Relaxed structures from a DFT study of B at the coincidence interface of Mo(001) with TiN(001)

They can include metastable forms and reference structures, such as a clean host or a free molecule. Learned potentials proposed many of the starting structures, and made any amorphous part.

A periodic cell (BMo74N36Ti36), relaxed in r2SCAN with the first 26 atoms held:
147
Lattice="6.3013 6.3013 0 -6.3013 6.3013 0 -0.3913 -0.3913 23.6406" pbc="T T T"
Ti 0.128 2.231 19.224
N -2.032 6.373 19.151
Ti 2.118 4.221 19.257
N -4.114 4.291 19.339
Ti 0.077 6.375 19.267
Ti -2.03 8.482 19.267
Ti 2.101 8.51 19.252
Ti 0.106 10.506 19.252
Ti -2.035 4.213 19.351
N 0.045 4.298 19.352
N 4.235 4.281 19.358
N 2.178 6.338 19.358
Ti -4.191 6.37 19.351
Ti 4.269 6.372 19.354
N 0.043 8.448 19.354
N -4.107 8.45 19.352
N 0.029 0.049 19.465
N -2.054 2.132 19.465
Mo -3.588 4.816 21.495
Mo -0.289 4.812 21.5
Mo 2.977 5.08 21.509
Mo -3.592 8.115 21.5
Mo -0.277 8.128 21.508
Mo -0.518 1.585 21.584
Mo 3.044 7.966 21.555
Mo -0.438 11.449 21.555
Mo 0.05 2.13 0.977
Mo -3.108 5.275 0.964
Mo 0.036 5.282 0.953
Mo 3.177 5.256 0.96
Mo -3.097 8.417 0.959
Mo 0.028 8.411 0.961
Mo 3.168 8.427 0.979
Mo 0.045 11.551 0.98
Mo -1.55 3.684 2.503
Mo 1.608 3.678 2.491
Mo -4.687 6.821 2.506
Mo -1.545 6.828 2.49
Mo 1.595 6.825 2.502
Mo -1.548 9.969 2.504
Mo 1.6 9.973 2.516
Mo 4.751 6.822 2.552
Mo 0.023 2.081 4.084
Mo -3.133 5.23 4.107
Mo 0.019 5.238 4.084
Mo 3.171 5.229 4.099
Mo -3.118 8.382 4.1
Mo 0.015 8.382 4.124
Mo 3.157 8.383 4.107
Mo 0.022 11.522 4.115
Mo -1.578 3.632 5.626
Mo 1.598 3.637 5.611
Mo -4.702 6.778 5.633
Mo -1.571 6.784 5.675
Mo 1.585 6.791 5.656
Mo 4.723 6.786 5.65
Mo -1.559 9.946 5.675
Mo 1.581 9.938 5.681
Mo 0.009 2.022 7.133
Mo -3.151 5.194 7.247
Mo 0.003 5.189 7.176
Mo 3.147 5.214 7.21
Mo -3.091 8.341 7.234
Mo 3.092 8.344 7.244
Mo -0.004 8.329 7.28
Mo 0.016 11.469 7.257
Mo 1.524 3.495 8.649
Mo -1.526 3.466 8.682
Mo -4.809 6.86 8.698
Mo 4.833 6.899 8.713
Mo 1.588 6.615 8.84
Mo -1.696 10.138 8.83
Mo -1.602 6.556 8.886
Mo 1.657 9.996 8.872
B 0.002 4.871 9.548
Mo -0.22 8.548 10.056
Mo -2.95 8.465 10.338
Mo -0.021 2.057 10.53
Mo 0.08 11.251 10.636
Mo 2.745 8.366 10.654
Mo -1.976 4.512 10.967
Mo 2.08 4.538 10.951
Mo -3.959 6.175 10.98
Mo 4.088 6.226 11.001
Mo 0.143 6.379 11.113
Ti -1.985 2.201 12.937
N 0.072 2.19 12.881
Ti 2.141 2.197 12.922
N -2.05 8.504 12.912
N 2.213 8.506 12.885
Ti 0.098 8.572 12.912
N 0.074 10.639 12.858
Ti 0.068 0.131 12.967
Ti -4.137 4.242 12.984
N -2.013 4.297 13.02
Ti 0.068 4.257 13.014
N 2.158 4.293 13.009
N -4.119 6.396 13.007
N 4.275 6.39 13.039
Ti -2.001 6.489 13.028
Ti -2.014 10.51 12.953
N 0.084 6.435 13.118
Ti 2.166 6.454 13.06
Ti -2.028 4.283 15.045
Ti -4.141 6.394 15.049
N 0.071 0.082 15.084
N -2.031 2.186 15.082
Ti 0.066 2.181 15.12
N 2.168 2.188 15.062
N -4.127 4.296 15.068
N 0.068 4.29 15.091
Ti 2.17 4.275 15.06
N 4.271 4.292 15.063
N -2.035 6.39 15.075
Ti 0.074 6.41 15.099
N 2.177 6.389 15.116
Ti 4.284 6.38 15.081
Ti -2.034 8.509 15.087
N 0.073 8.508 15.05
Ti 2.177 8.498 15.087
Ti 0.067 10.593 15.068
Ti 0.045 0.07 17.245
N 0.062 2.171 17.188
Ti -4.116 4.297 17.196
N -2.039 4.262 17.209
Ti 0.044 4.288 17.207
N 2.165 4.274 17.187
Ti 4.263 4.305 17.215
N -4.153 6.374 17.21
Ti -2.058 6.366 17.203
N 0.072 6.378 17.209
Ti 2.206 6.375 17.229
N 4.272 6.38 17.231
Ti -4.122 8.456 17.207
N -2.038 8.484 17.198
Ti 0.052 8.472 17.193
N 2.169 8.479 17.193
N 0.065 10.582 17.182
Ti -2.039 2.156 17.257
Mo -1.923 6.471 22.937
Mo -1.919 3.348 23.017
Mo 1.229 3.321 22.978
Mo -5.046 6.474 23.017
Mo 1.211 6.477 22.977
Mo -1.917 9.607 22.977
Mo 1.222 9.614 22.988
Mo 4.373 6.467 23.166

A periodic cell (BMo74N36Ti36), relaxed in r2SCAN with the first 26 atoms held:
147
Lattice="6.3013 6.3013 0 -6.3013 6.3013 0 -0.3913 -0.3913 23.6406" pbc="T T T"
Ti 0.128 2.231 19.224
N -2.032 6.373 19.151
Ti 2.118 4.221 19.257
N -4.114 4.291 19.339
Ti 0.077 6.375 19.267
Ti -2.03 8.482 19.267
Ti 2.101 8.51 19.252
Ti 0.106 10.506 19.252
Ti -2.035 4.213 19.351
N 0.045 4.298 19.352
N 4.235 4.281 19.358
N 2.178 6.338 19.358
Ti -4.191 6.37 19.351
Ti 4.269 6.372 19.354
N 0.043 8.448 19.354
N -4.107 8.45 19.352
N 0.029 0.049 19.465
N -2.054 2.132 19.465
Mo -3.588 4.816 21.495
Mo -0.289 4.812 21.5
Mo 2.977 5.08 21.509
Mo -3.592 8.115 21.5
Mo -0.277 8.128 21.508
Mo -0.518 1.585 21.584
Mo 3.044 7.966 21.555
Mo -0.438 11.449 21.555
Mo 0.069 2.171 0.976
Mo -3.087 5.318 0.968
Mo 0.053 5.322 0.958
Mo 3.193 5.296 0.952
Mo -3.081 8.457 0.961
Mo 0.048 8.453 0.958
Mo 3.19 8.471 0.981
Mo 0.066 11.595 0.981
Mo -1.52 3.743 2.511
Mo 1.633 3.735 2.499
Mo -4.663 6.884 2.511
Mo -1.52 6.885 2.493
Mo 1.622 6.886 2.496
Mo -1.517 10.026 2.496
Mo 1.633 10.036 2.518
Mo 4.782 6.885 2.556
Mo 0.058 2.162 4.095
Mo -3.094 5.31 4.122
Mo 0.051 5.317 4.107
Mo 3.205 5.308 4.065
Mo -3.089 8.456 4.109
Mo 0.055 8.46 4.111
Mo 3.2 8.466 4.116
Mo 0.061 11.605 4.116
Mo 1.626 3.73 5.627
Mo 1.619 6.9 5.642
Mo 4.788 6.892 5.647
Mo -1.504 10.024 5.644
Mo -1.529 3.746 5.654
Mo -4.66 6.875 5.654
Mo -1.524 6.881 5.677
Mo 1.636 10.041 5.683
Mo 3.206 5.308 7.069
Mo 0.058 2.162 7.183
Mo 0.056 8.46 7.246
Mo -3.091 5.313 7.284
Mo 0.051 5.35 7.258
Mo -3.054 8.456 7.257
Mo 3.17 8.469 7.257
Mo 0.064 11.575 7.259
Mo -1.376 3.599 8.737
Mo 1.591 3.695 8.728
Mo 4.824 6.929 8.731
Mo -4.807 7.026 8.735
Mo 1.693 6.825 8.82
Mo -1.578 10.096 8.827
Mo -1.601 6.806 8.864
Mo 1.719 10.122 8.858
B 3.21 5.314 9.261
Mo 0.069 8.467 10.082
Mo 0.058 2.157 10.537
Mo 0.023 5.725 10.686
Mo -2.705 8.427 10.663
Mo 2.809 8.5 10.678
Mo 0.097 11.221 10.666
Mo -2.172 4.387 11.007
Mo 2.259 4.374 11.044
Mo -4.014 6.23 11.006
Mo 4.153 6.258 11.049
Ti 0.06 8.464 12.617
N -2.059 8.461 12.845
N 0.056 2.158 12.914
N 0.056 6.347 12.852
N 2.177 8.464 12.865
N 0.059 10.58 12.863
Ti 0.057 0.12 12.995
Ti -1.982 2.16 12.997
Ti 2.098 2.164 12.998
Ti -4.199 4.206 13.021
Ti 0.06 4.198 13.001
N -2.045 4.264 13.032
N -4.141 6.36 13.03
Ti -1.988 6.419 13.008
Ti 2.108 6.418 13.023
Ti -1.988 10.51 13.02
N 2.157 4.26 13.076
N 4.263 6.366 13.081
N 0.06 8.464 15.031
N -2.053 2.163 15.104
Ti 0.058 2.161 15.133
N -4.14 4.265 15.079
Ti -2.04 4.256 15.061
N 0.055 4.273 15.092
Ti 2.155 4.257 15.089
N 4.261 4.264 15.083
N -6.241 6.352 15.104
Ti -4.148 6.363 15.061
N -2.045 6.36 15.05
Ti 0.06 6.386 15.05
N 2.16 6.365 15.085
Ti 4.264 6.366 15.091
N -4.131 8.459 15.09
Ti -2.018 8.466 15.051
Ti 2.136 8.465 15.076
Ti 0.059 10.54 15.077
N 0.056 2.16 17.197
Ti -4.126 4.279 17.186
N -2.044 4.25 17.213
Ti 0.037 4.284 17.206
N 2.159 4.262 17.197
Ti 4.261 4.288 17.208
N -4.155 6.361 17.213
Ti -2.049 6.357 17.189
N 0.065 6.366 17.186
Ti 2.184 6.364 17.209
N 4.263 6.367 17.238
Ti -4.121 8.441 17.205
N -2.039 8.471 17.185
Ti 0.046 8.45 17.205
N 2.158 8.464 17.189
N 0.059 10.563 17.188
Ti 0.042 0.056 17.256
Ti -2.048 2.144 17.256
Mo -1.913 6.493 22.937
Mo 1.24 3.343 22.981
Mo -1.911 3.369 23.018
Mo -5.037 6.495 23.018
Mo 1.222 6.497 22.976
Mo -1.907 9.628 22.977
Mo 1.232 9.636 22.991
Mo 4.384 6.488 23.168

A slab (BMo74N36Ti36), relaxed in r2SCAN with the first 26 atoms held:
147
Lattice="6.3013 6.3013 0 -6.3013 6.3013 0 0 0 35.49" pbc="T T F"
Ti 0.128 2.231 12.841
N -2.032 6.373 12.768
Ti 2.118 4.221 12.874
Ti 0.077 6.375 12.884
Ti -2.03 8.482 12.884
Ti 2.101 8.51 12.869
Ti 0.106 10.506 12.869
Ti -2.035 4.213 12.968
N -4.114 4.291 12.956
N 0.045 4.298 12.969
N 4.235 4.281 12.975
N 2.178 6.338 12.975
Ti -4.191 6.37 12.968
Ti 4.269 6.372 12.971
N 0.043 8.448 12.971
N -4.107 8.45 12.969
N 0.029 0.049 13.082
N -2.054 2.132 13.082
Mo -3.588 4.816 15.112
Mo -0.289 4.812 15.117
Mo 2.977 5.08 15.126
Mo -3.592 8.115 15.117
Mo -0.277 8.128 15.126
Mo -0.518 1.585 15.201
Mo 3.044 7.966 15.172
Mo -0.438 11.449 15.172
N 0.052 2.156 6.526
N -2.043 4.259 6.495
N 2.16 4.264 6.509
N -4.146 6.362 6.495
N 0.057 6.362 6.499
N 4.258 6.362 6.512
N -2.044 8.463 6.498
N 2.162 8.458 6.517
N 0.053 10.567 6.517
Ti 0.056 0.059 6.684
Ti -2.044 2.161 6.684
Ti 2.158 2.158 6.675
Ti -4.143 4.262 6.677
Ti 0.055 4.262 6.675
Ti 4.256 4.261 6.679
Ti -2.044 6.361 6.652
Ti 2.158 6.36 6.679
Ti 0.056 8.46 6.673
N -2.045 6.361 8.646
N 0.056 0.06 8.691
N -2.043 2.16 8.691
Ti 0.06 2.164 8.718
N 2.158 2.157 8.674
N -4.142 4.264 8.68
Ti -2.045 4.257 8.668
N 0.053 4.263 8.674
Ti 2.15 4.254 8.69
N 4.259 4.261 8.679
Ti -4.149 6.361 8.668
Ti 0.061 6.362 8.676
N 2.158 6.363 8.679
Ti 4.259 6.363 8.692
Ti -2.043 8.465 8.676
N 0.055 8.46 8.669
Ti 2.152 8.468 8.702
Ti 0.062 10.557 8.701
Ti 0.04 0.058 10.831
Ti -2.046 2.143 10.833
N 0.057 2.162 10.809
N -2.043 4.249 10.832
Ti -4.121 4.285 10.79
Ti 0.038 4.279 10.782
N 2.156 4.259 10.807
Ti 4.254 4.294 10.809
Ti -2.057 6.348 10.799
N -4.156 6.362 10.831
N 0.064 6.363 10.81
Ti 2.19 6.358 10.807
Ti -4.126 8.443 10.781
N -2.042 8.47 10.81
Ti 0.047 8.452 10.769
N 2.159 8.463 10.813
N 0.058 10.563 10.813
N 4.263 6.367 10.853
Mo 1.239 3.346 16.613
Mo -1.912 3.366 16.65
Mo -1.917 6.491 16.564
Mo 1.221 6.499 16.61
Mo -1.91 9.628 16.608
Mo 1.229 9.638 16.624
Mo -5.043 6.497 16.652
Mo 4.381 6.487 16.806
Mo -3.487 4.925 18.236
Mo -0.344 4.929 18.231
Mo 2.797 4.906 18.234
Mo -3.48 8.068 18.233
Mo -0.349 8.061 18.228
Mo 2.792 8.079 18.248
Mo -0.33 1.778 18.259
Mo -0.332 11.201 18.252
Mo 1.232 3.345 19.794
Mo -1.919 3.353 19.798
Mo -5.062 6.493 19.8
Mo -1.918 6.497 19.769
Mo 1.224 6.491 19.786
Mo -1.922 9.638 19.783
Mo 1.231 9.644 19.806
Mo 4.382 6.494 19.855
Mo -0.346 1.77 21.398
Mo -3.494 4.918 21.385
Mo -0.347 4.919 21.382
Mo 2.804 4.915 21.386
Mo -3.495 8.068 21.389
Mo -0.35 8.069 21.375
Mo 2.805 8.07 21.386
Mo -0.346 11.218 21.395
Mo -1.92 3.343 22.948
Mo 1.228 3.346 22.949
Mo 1.229 6.501 22.946
Mo -1.927 9.645 22.943
Mo -5.076 6.495 22.957
Mo -1.925 6.493 22.951
Mo 4.379 6.493 22.977
Mo 1.227 9.647 22.98
Mo -0.368 1.768 24.547
Mo -3.497 4.904 24.54
Mo -0.372 4.913 24.524
Mo 2.821 4.909 24.524
Mo -3.477 8.067 24.548
Mo -0.36 8.086 24.514
Mo 2.809 8.087 24.516
Mo -0.351 11.203 24.541
Mo 1.224 6.497 26.023
Mo -1.945 3.347 26.128
Mo 1.226 3.347 26.079
Mo -5.076 6.477 26.08
Mo -1.926 6.506 26.148
Mo -1.907 9.646 26.127
Mo 4.375 6.507 26.154
Mo 1.225 9.63 26.186
Mo -0.3 4.917 27.631
Mo 2.741 4.911 27.631
Mo -3.504 4.979 27.598
Mo -0.309 7.939 27.584
Mo 2.746 7.94 27.587
Mo -0.341 11.287 27.597
Mo -0.277 1.796 27.68
Mo -3.573 8.093 27.679
B 1.222 6.435 28.332
Mo 1.222 3.428 28.997
Mo -5.077 6.542 28.959

A slab (BMo73N36Ti36), relaxed in r2SCAN with the first 26 atoms held:
146
Lattice="6.3013 6.3013 0 -6.3013 6.3013 0 0 0 35.49" pbc="T T F"
Ti 0.128 2.231 12.841
N -2.032 6.373 12.768
Ti 2.118 4.221 12.874
Ti 0.077 6.375 12.884
Ti -2.03 8.482 12.884
Ti 2.101 8.51 12.869
Ti 0.106 10.506 12.869
Ti -2.035 4.213 12.968
N -4.114 4.291 12.956
N 0.045 4.298 12.969
N 4.235 4.281 12.975
N 2.178 6.338 12.975
Ti -4.191 6.37 12.968
Ti 4.269 6.372 12.971
N 0.043 8.448 12.971
N -4.107 8.45 12.969
N 0.029 0.049 13.082
N -2.054 2.132 13.082
Mo -3.588 4.816 15.112
Mo -0.289 4.812 15.117
Mo 2.977 5.08 15.126
Mo -3.592 8.115 15.117
Mo -0.277 8.128 15.126
Mo -0.518 1.585 15.201
Mo 3.044 7.966 15.172
Mo -0.438 11.449 15.172
N 0.052 2.156 6.526
N -2.043 4.259 6.495
N 2.16 4.264 6.509
N -4.146 6.362 6.495
N 0.057 6.361 6.499
N 4.257 6.361 6.512
N -2.044 8.463 6.499
N 2.162 8.458 6.517
N 0.053 10.567 6.517
Ti 0.056 0.059 6.685
Ti -2.045 2.161 6.684
Ti 2.158 2.158 6.675
Ti -4.143 4.262 6.677
Ti 0.055 4.262 6.675
Ti 4.256 4.261 6.679
Ti -2.044 6.361 6.652
Ti 2.158 6.36 6.679
Ti 0.055 8.46 6.673
N -2.045 6.361 8.646
N 0.056 0.06 8.691
N -2.043 2.16 8.691
Ti 0.06 2.164 8.717
N 2.158 2.157 8.674
N -4.142 4.264 8.68
Ti -2.045 4.257 8.668
N 0.053 4.262 8.674
Ti 2.15 4.254 8.69
N 4.259 4.261 8.679
Ti -4.149 6.361 8.668
Ti 0.061 6.362 8.676
N 2.157 6.363 8.679
Ti 4.259 6.363 8.692
Ti -2.043 8.465 8.676
N 0.055 8.46 8.669
Ti 2.152 8.468 8.702
Ti 0.062 10.557 8.701
Ti 0.039 0.058 10.831
Ti -2.046 2.143 10.833
N 0.057 2.161 10.809
N -2.043 4.249 10.832
Ti -4.121 4.285 10.791
Ti 0.038 4.279 10.782
N 2.155 4.259 10.808
Ti 4.254 4.294 10.809
Ti -2.057 6.348 10.799
N -4.156 6.362 10.831
N 0.064 6.363 10.81
Ti 2.19 6.358 10.807
Ti -4.126 8.443 10.782
N -2.042 8.47 10.81
Ti 0.046 8.452 10.77
N 2.158 8.463 10.813
N 0.058 10.563 10.813
N 4.263 6.367 10.853
Mo 1.243 3.347 16.615
Mo -1.913 6.491 16.565
Mo 1.224 6.498 16.615
Mo -1.906 9.629 16.613
Mo 1.232 9.637 16.626
Mo -1.909 3.366 16.654
Mo -5.039 6.496 16.652
Mo 4.383 6.487 16.808
Mo -3.479 4.924 18.233
Mo -0.337 4.93 18.23
Mo 2.802 4.907 18.234
Mo -3.474 8.068 18.23
Mo -0.342 8.061 18.229
Mo 2.795 8.078 18.248
Mo -0.327 11.201 18.249
Mo -0.325 1.779 18.257
Mo 1.24 3.343 19.796
Mo -1.911 3.351 19.805
Mo -5.054 6.492 19.799
Mo -1.911 6.494 19.77
Mo 1.232 6.491 19.797
Mo -1.915 9.636 19.79
Mo 1.238 9.643 19.808
Mo 4.39 6.491 19.855
Mo -0.336 1.77 21.388
Mo -3.485 4.917 21.378
Mo -0.335 4.921 21.381
Mo 2.812 4.917 21.386
Mo -3.485 8.07 21.379
Mo -0.339 8.066 21.377
Mo 2.814 8.069 21.386
Mo -0.336 11.216 21.385
Mo 1.239 3.346 22.945
Mo -5.064 6.488 22.941
Mo -1.912 3.341 22.964
Mo -1.909 6.493 22.952
Mo 1.24 6.497 22.985
Mo 4.387 6.494 22.977
Mo -1.912 9.644 22.959
Mo 1.239 9.638 22.982
Mo -0.36 1.774 24.518
Mo -3.476 4.895 24.517
Mo -0.345 4.941 24.536
Mo 2.819 4.936 24.535
Mo -3.461 8.072 24.517
Mo -0.326 8.071 24.522
Mo 2.8 8.073 24.523
Mo -0.346 11.195 24.517
Mo -5.062 6.482 26.015
Mo -1.932 3.331 26.137
Mo 1.238 3.348 26.069
Mo -1.901 6.492 26.145
Mo -1.892 9.632 26.134
Mo 1.238 6.521 26.192
Mo 4.377 6.492 26.151
Mo 1.239 9.652 26.199
Mo -0.476 8.061 27.535
Mo 2.942 8.066 27.533
Mo -0.25 1.774 27.629
Mo -0.266 4.804 27.607
Mo 2.739 4.794 27.609
Mo -3.545 5.062 27.587
Mo -3.567 8.073 27.629
Mo -0.274 11.359 27.588
B -5.062 6.52 28.326
Mo 1.238 3.28 28.997

A slab (BMo74N36Ti36), relaxed in r2SCAN with the first 26 atoms held:
147
Lattice="6.3013 6.3013 0 -6.3013 6.3013 0 0 0 35.49" pbc="T T F"
Ti 0.128 2.231 12.841
N -2.032 6.373 12.768
Ti 2.118 4.221 12.874
Ti 0.077 6.375 12.884
Ti -2.03 8.482 12.884
Ti 2.101 8.51 12.869
Ti 0.106 10.506 12.869
Ti -2.035 4.213 12.968
N -4.114 4.291 12.956
N 0.045 4.298 12.969
N 4.235 4.281 12.975
N 2.178 6.338 12.975
Ti -4.191 6.37 12.968
Ti 4.269 6.372 12.971
N 0.043 8.448 12.971
N -4.107 8.45 12.969
N 0.029 0.049 13.082
N -2.054 2.132 13.082
Mo -3.588 4.816 15.112
Mo -0.289 4.812 15.117
Mo 2.977 5.08 15.126
Mo -3.592 8.115 15.117
Mo -0.277 8.128 15.126
Mo -0.518 1.585 15.201
Mo 3.044 7.966 15.172
Mo -0.438 11.449 15.172
B 4.272 6.376 5.314
N -2.041 4.261 6.487
N 2.15 4.253 6.544
N -4.144 6.364 6.488
N 0.06 6.363 6.492
N -2.042 8.466 6.491
Ti -2.04 2.217 6.587
N 0.069 2.173 6.561
Ti -6.19 6.366 6.587
Ti -2.041 6.364 6.649
Ti 2.104 6.363 6.593
N 2.15 8.475 6.553
Ti -2.043 10.507 6.593
N 0.069 10.555 6.553
Ti 2.155 2.166 6.678
Ti -4.146 4.26 6.679
Ti 0.063 4.26 6.678
N 4.259 6.363 6.702
Ti 0.063 8.467 6.676
N -2.044 6.361 8.644
Ti 4.263 6.367 8.639
Ti 0.044 2.149 8.717
N -2.042 2.168 8.676
N 2.155 2.163 8.674
N -4.144 4.262 8.678
Ti -2.043 4.265 8.669
N 0.06 4.26 8.674
Ti 2.168 4.272 8.693
N -6.238 6.363 8.676
Ti -4.14 6.363 8.669
Ti 0.053 6.365 8.678
N 2.154 6.364 8.666
Ti -2.04 8.458 8.677
N 0.062 8.467 8.669
Ti 2.17 8.454 8.704
N -2.041 10.559 8.666
Ti 0.048 10.575 8.703
N 0.058 2.162 10.81
N -2.043 4.245 10.825
Ti -4.118 4.288 10.784
Ti 0.036 4.281 10.776
N 2.157 4.261 10.81
Ti 4.255 4.297 10.838
N -4.16 6.363 10.825
Ti -2.055 6.35 10.788
N 0.071 6.364 10.806
Ti 2.193 6.359 10.837
N 4.264 6.368 10.842
Ti -4.124 8.442 10.776
N -2.042 8.477 10.806
Ti 0.045 8.451 10.766
N 2.161 8.464 10.815
N 0.059 10.566 10.815
Ti 0.037 0.061 10.868
Ti -2.043 2.141 10.87
Mo 1.241 3.347 16.614
Mo -1.914 6.491 16.566
Mo 1.222 6.497 16.615
Mo -1.908 9.626 16.611
Mo 1.231 9.637 16.625
Mo -1.91 3.366 16.653
Mo -5.04 6.495 16.652
Mo 4.383 6.487 16.805
Mo -3.483 4.923 18.234
Mo -0.34 4.929 18.231
Mo 2.799 4.905 18.234
Mo -3.477 8.066 18.233
Mo -0.346 8.06 18.229
Mo 2.793 8.077 18.248
Mo -0.327 1.778 18.259
Mo -0.33 11.2 18.251
Mo 1.236 3.342 19.793
Mo -1.914 3.35 19.804
Mo -5.058 6.491 19.8
Mo -1.916 6.493 19.77
Mo 1.228 6.489 19.797
Mo -1.918 9.635 19.789
Mo 1.234 9.642 19.807
Mo 4.387 6.49 19.854
Mo -0.34 1.767 21.393
Mo -3.49 4.916 21.382
Mo -0.341 4.917 21.381
Mo 2.807 4.914 21.385
Mo -3.49 8.066 21.384
Mo -0.345 8.065 21.376
Mo 2.81 8.067 21.385
Mo -0.34 11.215 21.391
Mo 1.234 3.342 22.943
Mo -5.068 6.489 22.945
Mo -1.918 3.339 22.96
Mo -1.916 6.49 22.95
Mo 1.235 6.494 22.978
Mo 4.384 6.49 22.976
Mo -1.916 9.642 22.955
Mo 1.234 9.638 22.98
Mo -0.362 1.766 24.529
Mo -3.489 4.9 24.529
Mo -0.346 4.933 24.528
Mo 2.809 4.929 24.526
Mo -3.469 8.064 24.529
Mo -0.333 8.065 24.511
Mo 2.798 8.066 24.512
Mo -0.344 11.2 24.528
Mo -1.939 3.331 26.143
Mo 1.234 3.351 26.066
Mo -5.068 6.479 26.066
Mo -1.897 6.5 26.14
Mo 4.361 6.5 26.144
Mo -1.895 9.631 26.138
Mo 1.232 6.508 26.177
Mo 1.234 9.624 26.179
Mo -0.472 8.065 27.527
Mo 2.926 8.066 27.525
Mo -0.252 1.768 27.65
Mo -0.275 4.826 27.594
Mo 2.738 4.813 27.595
Mo -3.559 5.009 27.596
Mo -3.578 8.064 27.649
Mo -0.273 11.313 27.596
Mo 1.231 3.356 28.992
Mo -5.067 6.476 28.991

A slab (BMo73N36Ti36), relaxed in r2SCAN with the first 26 atoms held:
146
Lattice="6.3013 6.3013 0 -6.3013 6.3013 0 0 0 35.49" pbc="T T F"
Ti 0.128 2.231 12.841
N -2.032 6.373 12.768
Ti 2.118 4.221 12.874
Ti 0.077 6.375 12.884
Ti -2.03 8.482 12.884
Ti 2.101 8.51 12.869
Ti 0.106 10.506 12.869
Ti -2.035 4.213 12.968
N -4.114 4.291 12.956
N 0.045 4.298 12.969
N 4.235 4.281 12.975
N 2.178 6.338 12.975
Ti -4.191 6.37 12.968
Ti 4.269 6.372 12.971
N 0.043 8.448 12.971
N -4.107 8.45 12.969
N 0.029 0.049 13.082
N -2.054 2.132 13.082
Mo -3.588 4.816 15.112
Mo -0.289 4.812 15.117
Mo 2.977 5.08 15.126
Mo -3.592 8.115 15.117
Mo -0.277 8.128 15.126
Mo -0.518 1.585 15.201
Mo 3.044 7.966 15.172
Mo -0.438 11.449 15.172
N 0.052 2.156 6.526
N -2.043 4.259 6.495
N 2.16 4.264 6.509
N -4.146 6.362 6.495
N 0.057 6.362 6.499
N 4.258 6.362 6.512
N -2.044 8.463 6.498
N 2.162 8.459 6.517
N 0.053 10.567 6.517
Ti 0.056 0.06 6.684
Ti -2.044 2.161 6.684
Ti 2.158 2.159 6.675
Ti -4.143 4.263 6.677
Ti 0.055 4.263 6.675
Ti 4.256 4.261 6.678
Ti -2.045 6.362 6.652
Ti 2.158 6.36 6.679
Ti 0.056 8.46 6.673
N -2.045 6.361 8.646
N 0.056 0.06 8.691
N -2.043 2.16 8.691
Ti 0.06 2.165 8.718
N 2.158 2.157 8.674
N -4.142 4.264 8.68
Ti -2.045 4.257 8.668
N 0.053 4.263 8.674
Ti 2.15 4.254 8.69
N 4.259 4.261 8.678
Ti -4.149 6.361 8.668
Ti 0.061 6.362 8.676
N 2.157 6.363 8.679
Ti 4.259 6.363 8.691
Ti -2.043 8.466 8.676
N 0.055 8.46 8.669
Ti 2.151 8.468 8.702
Ti 0.062 10.557 8.701
Ti 0.039 0.058 10.831
Ti -2.046 2.144 10.833
N 0.057 2.162 10.809
N -2.044 4.249 10.831
Ti -4.121 4.285 10.79
Ti 0.038 4.279 10.782
N 2.156 4.259 10.807
Ti 4.254 4.294 10.809
Ti -2.057 6.348 10.799
N -4.156 6.362 10.831
N 0.064 6.363 10.81
Ti 2.19 6.358 10.807
Ti -4.126 8.443 10.781
N -2.042 8.47 10.81
Ti 0.047 8.452 10.769
N 2.158 8.463 10.813
N 0.058 10.563 10.813
N 4.263 6.367 10.853
Mo 1.241 3.346 16.614
Mo -1.915 6.491 16.562
Mo 1.223 6.498 16.61
Mo -1.907 9.627 16.607
Mo 1.231 9.637 16.622
Mo -1.91 3.365 16.651
Mo -5.041 6.495 16.651
Mo 4.383 6.487 16.806
Mo -3.482 4.924 18.234
Mo -0.339 4.929 18.229
Mo 2.799 4.906 18.232
Mo -3.477 8.068 18.229
Mo -0.344 8.06 18.228
Mo 2.795 8.078 18.246
Mo -0.329 11.201 18.25
Mo -0.327 1.777 18.258
Mo 1.237 3.343 19.791
Mo -1.915 3.35 19.802
Mo -5.058 6.492 19.798
Mo -1.915 6.494 19.763
Mo 1.229 6.49 19.792
Mo -1.918 9.636 19.782
Mo 1.236 9.643 19.801
Mo 4.387 6.491 19.853
Mo -0.343 1.768 21.395
Mo -3.489 4.917 21.385
Mo -0.341 4.917 21.38
Mo 2.809 4.914 21.386
Mo -3.491 8.067 21.381
Mo -0.341 8.067 21.378
Mo 2.813 8.068 21.382
Mo -0.339 11.217 21.39
Mo 1.232 3.344 22.949
Mo -1.925 6.486 22.939
Mo -1.926 9.649 22.943
Mo -1.922 3.341 22.963
Mo -5.07 6.489 22.95
Mo 1.24 6.488 22.971
Mo 4.381 6.491 22.979
Mo 1.237 9.646 22.974
Mo -0.357 1.767 24.526
Mo -3.493 4.903 24.518
Mo -0.353 4.944 24.525
Mo 2.805 4.927 24.516
Mo -3.458 8.066 24.526
Mo -0.337 8.065 24.463
Mo 2.788 8.068 24.51
Mo -0.351 11.191 24.525
Mo 1.242 3.356 26.076
Mo -5.06 6.474 26.075
Mo -1.897 6.508 26.124
Mo -1.895 9.625 26.123
Mo -1.94 3.339 26.153
Mo 1.207 6.523 26.175
Mo 4.361 6.495 26.154
Mo 1.209 9.61 26.177
B -0.38 8.066 26.812
Mo 2.98 8.066 27.538
Mo -0.266 1.77 27.626
Mo -0.308 4.821 27.601
Mo 2.747 4.816 27.597
Mo -3.548 5.012 27.599
Mo -0.305 11.316 27.601
Mo -3.58 8.066 27.67
Mo 1.221 3.353 28.982
Mo -5.077 6.484 28.979
